Relaxed structures: Fm-3m Xe(100) on I-4 ZnIn2Te4(001)

4 cells of Xe(100) on 2 of ZnIn2Te4(001), with [001] along [010]; the film is strained by +0.5% and +0.5% in the plane and −0.1% along its normal. The learned potential PET-MAD placed the film on the substrate, for up to three pairs of terminations. DFT then relaxed up to 6 Å on each side of the interface, with the rest of the substrate held and the rest of the film rigid, and the same atoms of each slab alone.

The interface (In16Te32Xe24Zn8), relaxed in r2SCAN+rVV10:
80
Lattice="0 6.1529 0 -12.3058 0 0 0 0 53.76" pbc="T T F"
Te -7.556 1.841 6.559
Te -10.901 4.318 6.564
Te -1.192 1.985 6.713
Te -4.968 4.168 6.708
In -3.076 6.149 7.058
Zn -9.231 3.079 8.166
In -6.428 0.038 8.261
In -12.042 6.115 8.263
Zn -3.082 3.077 8.362
Te -4.408 1.337 9.891
Te -1.75 4.812 9.892
Te -10.449 1.47 9.966
Te -8.009 4.682 9.97
In -6.153 3.076 11.336
In 0 3.076 11.336
Te -7.782 1.31 12.794
Te -1.629 1.31 12.794
Te -10.677 4.843 12.794
Te -4.524 4.843 12.794
Zn -6.153 0 14.431
Zn 0 0 14.431
In -9.229 3.076 14.431
In -3.077 3.076 14.431
Te -10.996 1.629 16.068
Te -4.843 1.629 16.068
Te -7.463 4.524 16.068
Te -1.31 4.524 16.068
In -9.229 0 17.527
In -3.077 0 17.527
Te -7.6 1.766 18.986
Te -1.447 1.766 18.986
Te -10.859 4.387 18.986
Te -4.705 4.387 18.986
In -6.153 0 20.623
In 0 0 20.623
Zn -9.229 3.076 20.623
Zn -3.077 3.076 20.623
Te -10.54 1.447 22.26
Te -4.387 1.447 22.26
Te -7.919 4.705 22.26
Te -1.766 4.705 22.26
In -6.153 3.076 23.719
In 0 3.076 23.719
Te -7.798 1.234 25.126
Te -1.696 1.337 25.124
Te -4.471 4.824 25.13
Te -10.671 4.935 25.116
In -9.238 3.087 26.653
Zn -5.984 0.059 26.782
Zn -0.179 6.107 26.771
In -3.086 3.075 26.913
Te -11.238 1.95 28.384
Te -7.26 4.24 28.392
In -9.251 0.011 28.509
Te -4.893 1.663 28.484
Te -1.247 4.478 28.471
Xe -7.711 1.479 31.637
Xe -1.562 1.526 31.635
Xe -4.577 4.627 31.628
Xe -10.724 4.656 31.655
Xe -4.616 1.549 34.72
Xe -10.76 1.553 34.725
Xe -7.674 4.601 34.731
Xe -1.528 4.623 34.731
Xe -7.687 1.547 37.787
Xe -1.534 1.547 37.787
Xe -10.764 4.624 37.787
Xe -4.611 4.624 37.787
Xe -10.764 1.547 40.844
Xe -4.611 1.547 40.844
Xe -7.687 4.624 40.844
Xe -1.534 4.624 40.844
Xe -7.685 1.551 43.935
Xe -1.532 1.551 43.935
Xe -10.761 4.628 43.935
Xe -4.608 4.628 43.935
Xe -10.783 1.548 47.05
Xe -4.63 1.548 47.05
Xe -7.707 4.625 47.05
Xe -1.554 4.625 47.05

The strained slab of Fm-3m Xe(100) alone (Xe24), relaxed in r2SCAN+rVV10:
24
Lattice="0 6.1529 0 -12.3058 0 0 0 0 28.8" pbc="T T F"
Xe -1.539 1.549 6.648
Xe -10.758 4.618 6.641
Xe -7.696 1.543 6.652
Xe -4.612 4.616 6.651
Xe -4.617 1.541 9.801
Xe -10.787 1.551 9.794
Xe -7.696 4.629 9.794
Xe -1.547 4.629 9.802
Xe -7.685 1.549 12.896
Xe -1.532 1.549 12.896
Xe -10.762 4.626 12.896
Xe -4.609 4.626 12.896
Xe -10.762 1.549 15.953
Xe -4.609 1.549 15.953
Xe -7.685 4.626 15.953
Xe -1.532 4.626 15.953
Xe -7.682 1.554 19.044
Xe -1.529 1.554 19.044
Xe -10.759 4.63 19.044
Xe -4.606 4.63 19.044
Xe -10.781 1.551 22.159
Xe -4.628 1.551 22.159
Xe -7.704 4.627 22.159
Xe -1.551 4.627 22.159
